Relaxed structures from a DFT study of F on O's site in amorphous InGaZnO4 of low density (4.75 g/cm³)

They can include metastable forms and reference structures, such as a clean host or a free molecule. Learned potentials proposed many of the starting structures, and made any amorphous part.

A periodic cell (FGa24In24O95Zn24, charge +1), relaxed in r2SCAN:
168
Lattice="13.9141 0 0 0 13.9141 0 0 0 13.9141" pbc="T T T"
O 12 2.218 0.015
O 6.295 8.997 0.11
In 5.063 4.37 0.18
O 3.616 5.803 0.21
O 11.074 8.776 0.256
Zn 4.777 1.371 0.351
Zn 2.305 9.781 0.358
O 6.784 1.516 0.496
In 7.356 7.233 0.534
O 6.631 12.281 0.541
O 4.067 13.523 0.601
In 11.111 10.893 0.724
In 13.283 8.421 0.764
O 0.335 5.526 0.894
O 1.436 8.185 0.898
O 8.989 10.826 1.016
O 13.118 10.48 1.175
Zn 9.332 4.828 1.256
O 11.285 4.403 1.378
Zn 2.135 6.428 1.366
O 8.992 6.649 1.732
Ga 5.244 12.619 1.671
O 4.894 3.058 1.783
Zn 5.384 9.054 1.771
O 11.104 0.515 2.021
Zn 10.413 7.907 1.998
Zn 12.769 5.52 2.112
O 2.158 10.901 2.104
Zn 6.746 2.484 2.162
In 11.635 2.51 2.305
O 6.254 7.295 2.383
O 12.288 7.456 2.365
O 7.983 4.131 2.481
O 5.045 10.946 2.691
O 3.851 8.503 2.777
Ga 9.14 10.887 2.842
In 0.239 11.225 2.801
O 10.835 11.698 2.758
Zn 4.052 4.071 3.148
O 2.865 5.656 3.051
Zn 7.567 6.037 3.164
O 9.67 9.194 3.257
Ga 3.321 10.178 3.319
O 13.502 13.108 3.305
Ga 11.622 13.225 3.314
O 5.672 13.437 3.306
O 13.384 2.479 3.385
O 10.175 2.684 3.883
In 4.708 7 3.926
O 7.102 2.01 3.999
O 12.563 5.256 4.006
Ga 6.126 11.793 4.044
Ga 8.457 3.304 4.079
O 7.938 11.516 4.058
O 5.625 5.138 4.221
Zn 12.633 7.183 4.358
Ga 1.814 5.867 4.602
O 0.722 7.344 4.58
O 13.863 10.254 4.598
In 13.686 0.843 4.731
O 3.923 2.837 4.654
O 8.455 6.796 4.663
In 5.343 1.239 4.795
Ga 13.298 3.804 4.763
O 11.686 0.123 4.964
O 2.799 9.855 5.025
In 9.541 8.422 5.141
O 1.116 4.295 5.194
Ga 1.164 9.006 5.203
O 8.294 4.244 5.62
O 3.343 6.211 5.62
O 11.482 7.99 5.65
O 5.459 11.086 5.592
In 10.775 1.844 5.7
O 1.444 1.143 5.774
O 5.721 7.563 5.835
O 4.282 13.723 5.81
Zn 2.215 2.84 5.878
O 12.642 2.612 6
In 4.619 4.433 5.972
Zn 8.365 11.488 6.016
In 7.348 6.147 6.217
Zn 13.83 11.426 6.245
O 8.21 9.539 6.336
O 1.563 12.217 6.587
O 5.819 1.991 6.832
In 5.992 9.413 6.751
Ga 5.297 12.578 6.79
O 7.088 12.836 6.827
Zn 2.541 13.853 6.776
O 9.128 1.614 6.85
O 9.795 12.468 6.852
O 1.095 9.137 7.048
In 7.562 3.044 7.087
Zn 3.899 7.328 7.058
Zn 12.063 8.959 7.131
O 12.35 10.867 7.174
O 3.361 3.482 7.341
In 2.727 10.666 7.304
O 6.12 4.877 7.373
O 4.076 9.138 7.628
O 8.524 6.821 7.863
In 8.587 13.824 7.862
Ga 4.441 2.214 8.11
O 4.253 11.938 8.144
Zn 8.489 8.76 8.268
In 10.764 11.455 8.328
O 3.441 0.739 8.475
O 10.29 9.345 8.487
O 6.8 9.649 8.685
O 8.424 3.743 8.798
O 4.047 6.615 8.811
Ga 0.69 9.074 8.85
O 12.873 8.516 8.907
Ga 8.599 5.552 9.182
O 1.558 10.683 9.248
In 5.339 5.225 9.434
O 5.359 3.032 9.545
O 7.659 0.76 9.56
O 9.261 12.509 9.654
In 4.162 13.291 9.828
Zn 3.644 8.113 9.871
Ga 11.491 9.149 9.929
Zn 7.573 2.585 10.034
O 1.624 8.03 10.03
Ga 5.86 10.483 10.001
O 6.037 12.336 10.099
O 7.11 5.873 10.267
O 11.578 10.969 10.273
O 4.126 9.928 10.503
Ga 7.636 13.105 10.518
O 9.744 5.332 10.608
Ga 2.425 10.704 10.862
F 4.951 0.92 11.151
O 11.051 7.955 11.207
Zn 11.308 6.078 11.277
O 3.031 12.406 11.343
Ga 5.101 2.933 11.418
O 4.477 4.809 11.386
In 10.136 11.826 11.517
O 6.424 9.999 11.692
O 7.029 3.189 11.766
Ga 1.145 8.045 11.808
O 4.094 7.723 11.897
In 8.097 5.283 12.027
O 1.613 6.191 12.108
O 8.16 12.563 12.178
Ga 3.458 6.049 12.308
O 1.624 9.777 12.265
O 9.337 10.08 12.284
O 12.37 4.976 12.432
Ga 4.93 9.255 12.496
O 13.453 7.616 12.687
Ga 10.018 8.444 12.657
O 8.723 7.187 12.845
O 4.321 2.728 13.035
Ga 0.031 5.821 13.054
Zn 3.742 12.31 13.096
Zn 8.117 2.486 13.244
O 11.262 12.418 13.188
O 9.182 0.916 13.268
O 9.453 4.029 13.314
In 7.566 10.717 13.325
Ga 11.33 3.838 13.466
O 4.009 10.448 13.609
O 6.823 5.341 13.733
Zn 7.709 13.736 13.845
In 11.034 0.417 13.867

A periodic cell (FGa24In24O95Zn24, charge +1), relaxed in HSE06:
168
Lattice="13.9141 0 0 0 13.9141 0 0 0 13.9141" pbc="T T T"
O 6.304 8.992 0.116
In 5.054 4.373 0.166
O 3.599 5.78 0.194
O 11.07 8.798 0.248
Zn 4.774 1.382 0.348
Zn 2.292 9.772 0.359
O 6.783 1.519 0.496
In 7.349 7.221 0.524
O 6.634 12.273 0.547
O 4.077 13.522 0.601
In 11.118 10.903 0.726
In 13.28 8.426 0.772
O 0.324 5.503 0.883
O 1.423 8.176 0.907
O 9 10.84 1.011
O 13.112 10.475 1.198
Zn 9.343 4.828 1.253
O 11.289 4.371 1.372
Zn 2.118 6.402 1.361
O 8.994 6.653 1.712
Ga 5.249 12.623 1.673
O 4.892 3.083 1.771
Zn 5.422 9.053 1.8
O 11.136 0.519 2
Zn 10.408 7.927 1.987
Zn 12.758 5.517 2.108
O 2.154 10.89 2.111
Zn 6.738 2.503 2.157
In 11.638 2.502 2.306
O 6.268 7.284 2.381
O 12.283 7.452 2.352
O 7.998 4.131 2.486
O 5.051 10.953 2.696
O 10.835 11.715 2.748
O 3.888 8.507 2.808
Ga 9.147 10.901 2.835
In 0.248 11.231 2.805
O 2.849 5.659 3.061
Zn 4.043 4.071 3.155
Zn 7.6 6.05 3.16
O 9.661 9.205 3.255
Ga 3.328 10.176 3.318
O 13.515 13.111 3.298
Ga 11.638 13.233 3.3
O 5.672 13.436 3.307
O 13.375 2.489 3.391
O 10.173 2.66 3.882
In 4.723 6.995 3.937
O 7.091 2.009 3.993
O 12.56 5.259 4.007
Ga 6.136 11.801 4.041
Ga 8.458 3.288 4.074
O 7.948 11.528 4.052
O 5.601 5.136 4.227
Zn 12.629 7.181 4.364
Ga 1.817 5.879 4.615
O 0.722 7.354 4.607
O 13.87 10.272 4.598
In 13.695 0.854 4.711
O 3.927 2.837 4.662
O 8.457 6.797 4.681
In 5.343 1.25 4.804
Ga 13.293 3.815 4.772
O 11.706 0.139 4.944
O 2.784 9.88 5.014
In 9.529 8.43 5.13
O 1.108 4.309 5.201
Ga 1.165 9.022 5.208
O 8.279 4.237 5.606
O 3.349 6.215 5.624
O 11.462 8.008 5.642
O 5.499 11.096 5.597
In 10.783 1.839 5.697
O 1.435 1.144 5.767
O 5.738 7.566 5.834
O 4.3 13.73 5.813
Zn 2.204 2.847 5.883
O 12.628 2.628 6
In 4.614 4.437 5.973
Zn 8.364 11.499 6.021
In 7.348 6.143 6.223
O 8.217 9.541 6.334
Zn 13.825 11.419 6.26
O 1.56 12.211 6.621
In 5.996 9.415 6.747
O 9.14 1.611 6.845
O 5.828 2.002 6.834
Ga 5.308 12.581 6.792
O 7.095 12.848 6.847
Zn 2.541 13.849 6.767
O 9.797 12.465 6.883
In 7.571 3.041 7.072
Zn 3.907 7.335 7.064
Zn 12.036 8.96 7.142
O 1.1 9.145 7.053
O 12.344 10.868 7.198
O 3.368 3.48 7.337
In 2.724 10.672 7.325
O 6.114 4.881 7.363
O 4.081 9.157 7.586
O 8.511 6.808 7.87
In 8.601 13.83 7.864
Ga 4.446 2.217 8.109
O 4.251 11.954 8.136
Zn 8.487 8.754 8.265
In 10.769 11.455 8.349
O 3.459 0.739 8.479
O 10.284 9.352 8.506
O 6.79 9.644 8.683
O 8.415 3.732 8.782
O 4.07 6.627 8.817
Ga 0.684 9.066 8.847
O 12.868 8.512 8.912
Ga 8.59 5.534 9.179
O 1.556 10.666 9.257
In 5.339 5.223 9.429
O 5.355 3.041 9.54
O 7.686 0.745 9.563
O 9.277 12.505 9.672
In 4.163 13.287 9.824
Zn 3.626 8.092 9.904
Ga 11.49 9.146 9.937
Zn 7.576 2.573 10.029
O 1.605 8.02 10.034
Ga 5.856 10.474 10.005
O 6.038 12.328 10.095
O 7.107 5.847 10.266
O 11.571 10.961 10.289
O 4.122 9.918 10.493
Ga 7.642 13.087 10.512
O 9.734 5.323 10.601
Ga 2.426 10.698 10.864
F 4.951 0.924 11.137
Zn 11.307 6.067 11.249
O 11.052 7.951 11.214
O 3.036 12.401 11.331
Ga 5.103 2.942 11.408
O 4.46 4.811 11.368
In 10.132 11.815 11.527
O 6.409 10.006 11.704
O 7.031 3.185 11.756
Ga 1.127 8.042 11.81
O 4.09 7.72 11.914
In 8.097 5.285 12.025
O 1.6 6.191 12.103
O 8.158 12.559 12.177
Ga 3.443 6.042 12.299
O 1.614 9.77 12.258
O 9.321 10.075 12.279
O 12.365 4.971 12.424
Ga 4.929 9.25 12.51
O 13.453 7.611 12.708
Ga 10.013 8.446 12.655
O 8.72 7.184 12.844
O 4.328 2.735 13.023
Ga 0.024 5.813 13.051
Zn 3.728 12.309 13.098
Zn 8.12 2.476 13.232
O 11.255 12.419 13.189
O 9.19 0.91 13.283
O 9.456 4.03 13.309
In 7.566 10.721 13.327
Ga 11.332 3.826 13.454
O 3.992 10.442 13.597
O 6.804 5.347 13.71
In 11.043 0.42 13.851
O 12.005 2.208 13.898
Zn 7.708 13.736 13.852

A periodic cell (FGa24In24O95Zn24, charge -1), relaxed in r2SCAN:
168
Lattice="13.9141 0 0 0 13.9141 0 0 0 13.9141" pbc="T T T"
O 12.03 2.232 0.07
O 6.27 9.014 0.131
O 3.671 5.685 0.256
O 11.119 8.737 0.315
Zn 2.318 9.82 0.348
Zn 4.936 1.399 0.366
O 6.939 1.562 0.559
In 7.331 7.239 0.574
O 6.72 12.284 0.557
O 4.145 13.556 0.602
In 11.078 10.867 0.706
In 13.323 8.43 0.824
O 0.358 5.582 0.94
O 1.489 8.199 0.899
O 8.973 10.615 1.084
O 13.1 10.486 1.196
Zn 9.383 4.904 1.274
O 11.349 4.444 1.437
Zn 2.226 6.431 1.361
O 4.948 3.183 1.457
Ga 5.309 12.608 1.645
O 9.01 6.712 1.767
Zn 5.434 9.1 1.838
O 11.031 0.552 2.033
Zn 6.759 2.726 2.084
Zn 10.449 7.932 2.073
O 2.139 10.908 2.128
Zn 12.82 5.544 2.187
In 11.6 2.535 2.337
O 12.336 7.48 2.446
O 8.068 4.213 2.536
O 6.339 7.426 2.489
O 5.042 10.953 2.706
O 10.778 11.721 2.717
O 3.865 8.504 2.794
In 0.217 11.222 2.82
Zn 4.163 4.12 2.916
Ga 9.137 10.822 2.893
O 2.919 5.675 3.063
Zn 7.609 6.089 3.215
O 13.45 13.111 3.243
Ga 3.312 10.172 3.322
Ga 11.57 13.234 3.289
O 5.731 13.418 3.285
O 13.369 2.495 3.377
O 9.781 9.194 3.397
O 7.075 2.076 3.907
O 10.176 2.699 3.935
In 4.736 7.008 3.952
Ga 8.449 3.312 4.117
O 5.685 5.148 4.15
O 12.554 5.258 4.074
O 7.92 11.463 4.084
Ga 6.111 11.787 4.074
Zn 12.661 7.182 4.432
O 3.991 2.85 4.454
Ga 1.881 5.848 4.617
O 0.76 7.315 4.631
O 13.85 10.223 4.602
In 13.661 0.828 4.676
In 5.374 1.217 4.71
Ga 13.312 3.792 4.781
O 8.506 6.751 4.755
O 11.667 0.115 4.947
O 2.799 9.853 5.034
O 1.141 4.274 5.153
Ga 1.176 8.995 5.217
In 9.562 8.386 5.255
O 1.513 1.098 5.536
O 3.409 6.179 5.636
O 5.465 11.06 5.625
In 10.771 1.828 5.733
Zn 2.297 2.791 5.67
O 8.273 4.193 5.691
O 11.511 7.95 5.749
O 4.322 13.67 5.704
In 4.714 4.357 5.88
O 5.753 7.527 5.883
O 12.661 2.574 6.005
Zn 8.341 11.473 6.041
In 7.36 6.101 6.294
Zn 13.827 11.373 6.283
O 8.206 9.528 6.39
O 1.562 12.182 6.54
Zn 2.54 13.823 6.636
O 5.787 2.025 6.745
In 5.974 9.387 6.796
Ga 5.292 12.587 6.801
O 7.081 12.859 6.811
O 9.132 1.587 6.88
O 9.777 12.45 6.857
O 1.03 9.18 7.055
In 7.549 2.996 7.18
O 3.354 3.46 7.186
Zn 4.001 7.189 7.155
Zn 12.077 8.975 7.194
O 12.324 10.885 7.209
In 2.739 10.655 7.318
O 6.091 4.833 7.418
O 4.039 9.07 7.626
O 8.556 6.825 7.893
In 8.58 13.795 7.918
Ga 4.382 2.193 8.024
O 4.233 11.953 8.146
O 3.347 0.716 8.25
Zn 8.478 8.758 8.323
In 10.736 11.481 8.372
O 10.278 9.362 8.551
O 6.779 9.621 8.726
O 8.389 3.745 8.867
O 4.141 6.574 8.935
Ga 0.7 9.086 8.874
O 12.88 8.536 8.968
Ga 8.572 5.556 9.222
O 1.56 10.697 9.247
O 7.657 0.851 9.52
O 5.225 2.874 9.602
In 5.313 5.072 9.649
O 9.3 12.616 9.674
In 4.123 13.386 9.805
Zn 3.688 8.117 9.911
Ga 11.492 9.179 9.985
Ga 5.878 10.544 10.021
O 6.076 12.373 10.004
O 1.644 8.053 10.051
Zn 7.544 2.625 10.195
O 7.099 5.913 10.293
O 11.592 10.998 10.306
O 4.14 9.961 10.477
O 9.775 5.384 10.608
Ga 7.523 13.296 10.656
Ga 2.438 10.717 10.863
Ga 4.766 1.668 11.102
Zn 11.337 6.087 11.299
O 11.081 7.968 11.255
O 2.983 12.415 11.341
In 10.133 11.888 11.517
O 4.463 5.002 11.574
O 6.424 10.051 11.722
Ga 1.15 8.097 11.833
F 6.456 0.564 11.875
O 7.237 3.391 11.864
O 3.941 7.905 12.027
In 8.145 5.326 12.064
O 1.589 6.246 12.135
O 8.2 12.493 12.174
O 1.591 9.836 12.274
Ga 3.419 6.205 12.441
O 9.447 10.111 12.367
O 12.42 5.001 12.456
Ga 4.935 9.348 12.563
O 4.414 2.38 12.716
O 13.456 7.673 12.731
Ga 10.058 8.443 12.716
O 8.718 7.244 12.883
O 9.244 0.91 13.081
Ga 0.042 5.883 13.103
Zn 3.72 12.412 13.072
Zn 8.228 2.51 13.23
O 11.261 12.43 13.227
In 7.614 10.709 13.347
O 9.561 4.096 13.381
Ga 11.404 3.874 13.525
In 5.139 4.227 13.461
O 4.001 10.558 13.637
Zn 7.669 13.8 13.703
O 6.853 5.369 13.773
In 11.019 0.444 13.877

A periodic cell (FGa24In24O95Zn24, charge -1), relaxed in HSE06:
168
Lattice="13.9141 0 0 0 13.9141 0 0 0 13.9141" pbc="T T T"
O 12.048 2.217 0.046
O 6.292 9.006 0.134
O 3.634 5.69 0.248
O 11.107 8.774 0.302
Zn 2.3 9.813 0.349
Zn 4.927 1.407 0.352
O 6.928 1.567 0.56
In 7.323 7.211 0.552
O 6.71 12.279 0.553
O 4.147 13.555 0.604
In 11.101 10.889 0.718
In 13.313 8.439 0.833
O 0.341 5.563 0.933
O 1.465 8.2 0.921
O 8.997 10.692 1.063
O 13.104 10.486 1.223
Zn 9.399 4.894 1.279
O 11.357 4.404 1.44
Zn 2.192 6.415 1.372
O 4.925 3.194 1.458
Ga 5.31 12.615 1.649
O 9.008 6.705 1.743
Zn 5.468 9.092 1.854
O 11.084 0.539 2.016
Zn 10.433 7.95 2.048
Zn 6.737 2.733 2.082
O 2.143 10.904 2.134
Zn 12.802 5.542 2.187
In 11.61 2.515 2.34
O 12.319 7.479 2.427
O 8.071 4.205 2.532
O 6.341 7.393 2.467
O 5.054 10.956 2.708
O 10.798 11.724 2.732
O 3.901 8.507 2.817
In 0.237 11.23 2.83
Zn 4.137 4.115 2.935
Ga 9.143 10.854 2.876
O 2.893 5.678 3.078
Zn 7.632 6.093 3.205
Ga 3.325 10.17 3.318
O 13.472 13.111 3.26
Ga 11.595 13.235 3.292
O 5.722 13.42 3.288
O 13.359 2.506 3.396
O 9.732 9.203 3.365
O 7.054 2.074 3.904
O 10.166 2.663 3.923
In 4.745 7.001 3.959
Ga 8.445 3.291 4.102
O 5.649 5.139 4.15
O 12.549 5.268 4.079
O 7.93 11.488 4.072
Ga 6.12 11.797 4.07
Zn 12.654 7.19 4.434
O 3.982 2.845 4.471
Ga 1.875 5.863 4.637
O 13.863 10.239 4.604
In 13.666 0.844 4.673
In 5.362 1.226 4.723
O 0.756 7.329 4.655
Ga 13.299 3.809 4.799
O 8.5 6.752 4.76
O 11.684 0.136 4.938
O 2.792 9.875 5.019
O 1.125 4.292 5.168
In 9.539 8.4 5.219
Ga 1.184 9.012 5.223
O 1.492 1.104 5.56
O 3.41 6.189 5.641
O 5.505 11.071 5.63
In 10.767 1.829 5.731
Zn 2.277 2.803 5.684
O 8.266 4.183 5.666
O 11.48 7.986 5.723
O 4.336 13.674 5.713
In 4.702 4.364 5.884
O 5.768 7.531 5.877
O 12.633 2.6 6.013
Zn 8.342 11.486 6.04
In 7.362 6.097 6.292
Zn 13.83 11.363 6.3
O 8.211 9.53 6.377
O 1.565 12.175 6.577
Zn 2.54 13.82 6.644
O 5.783 2.031 6.753
In 5.978 9.388 6.787
Ga 5.305 12.59 6.807
O 7.092 12.866 6.836
O 9.133 1.577 6.872
O 9.788 12.437 6.878
In 7.546 2.993 7.15
O 1.047 9.186 7.059
O 3.351 3.47 7.184
Zn 4.008 7.2 7.163
Zn 12.034 8.974 7.204
O 12.329 10.881 7.239
In 2.742 10.664 7.349
O 6.094 4.832 7.391
O 4.049 9.088 7.587
O 8.54 6.818 7.893
In 8.605 13.787 7.922
Ga 4.369 2.204 8.026
O 4.234 11.974 8.146
O 3.346 0.724 8.258
Zn 8.476 8.757 8.312
In 10.751 11.48 8.393
O 10.276 9.365 8.563
O 6.773 9.624 8.716
O 8.417 3.74 8.812
O 4.156 6.577 8.941
Ga 0.69 9.079 8.867
O 12.873 8.523 8.964
Ga 8.566 5.542 9.208
O 1.554 10.681 9.257
O 7.704 0.829 9.528
O 5.186 2.901 9.596
In 5.299 5.067 9.666
O 9.343 12.61 9.68
In 4.127 13.399 9.811
Zn 3.671 8.098 9.94
Ga 11.492 9.165 9.988
Ga 5.871 10.537 10.02
O 6.078 12.364 10.008
O 1.622 8.047 10.054
Zn 7.688 2.606 10.18
O 7.097 5.872 10.284
O 11.595 10.976 10.325
O 4.132 9.953 10.46
O 9.767 5.37 10.591
Ga 7.519 13.286 10.663
Ga 2.441 10.716 10.864
Ga 4.775 1.697 11.084
Zn 11.332 6.068 11.273
O 11.085 7.956 11.26
O 2.988 12.412 11.335
In 10.135 11.864 11.521
O 4.444 5.011 11.584
O 6.405 10.063 11.73
O 7.319 3.366 11.824
Ga 1.118 8.102 11.829
F 6.464 0.555 11.872
O 3.956 7.902 12.035
In 8.148 5.309 12.053
O 1.57 6.258 12.134
O 8.215 12.493 12.171
O 1.585 9.83 12.267
O 9.408 10.091 12.331
Ga 3.396 6.214 12.438
O 12.417 4.995 12.453
Ga 4.941 9.343 12.58
O 4.432 2.401 12.704
Ga 10.047 8.443 12.707
O 13.449 7.674 12.754
O 8.726 7.221 12.881
O 9.26 0.899 13.14
Ga 0.03 5.881 13.103
Zn 3.71 12.402 13.078
Zn 8.237 2.499 13.24
O 11.272 12.423 13.218
In 7.615 10.719 13.339
O 9.576 4.093 13.386
Ga 11.413 3.856 13.521
In 5.088 4.248 13.483
O 3.988 10.543 13.633
O 6.824 5.362 13.73
Zn 7.675 13.796 13.722
In 11.052 0.435 13.864
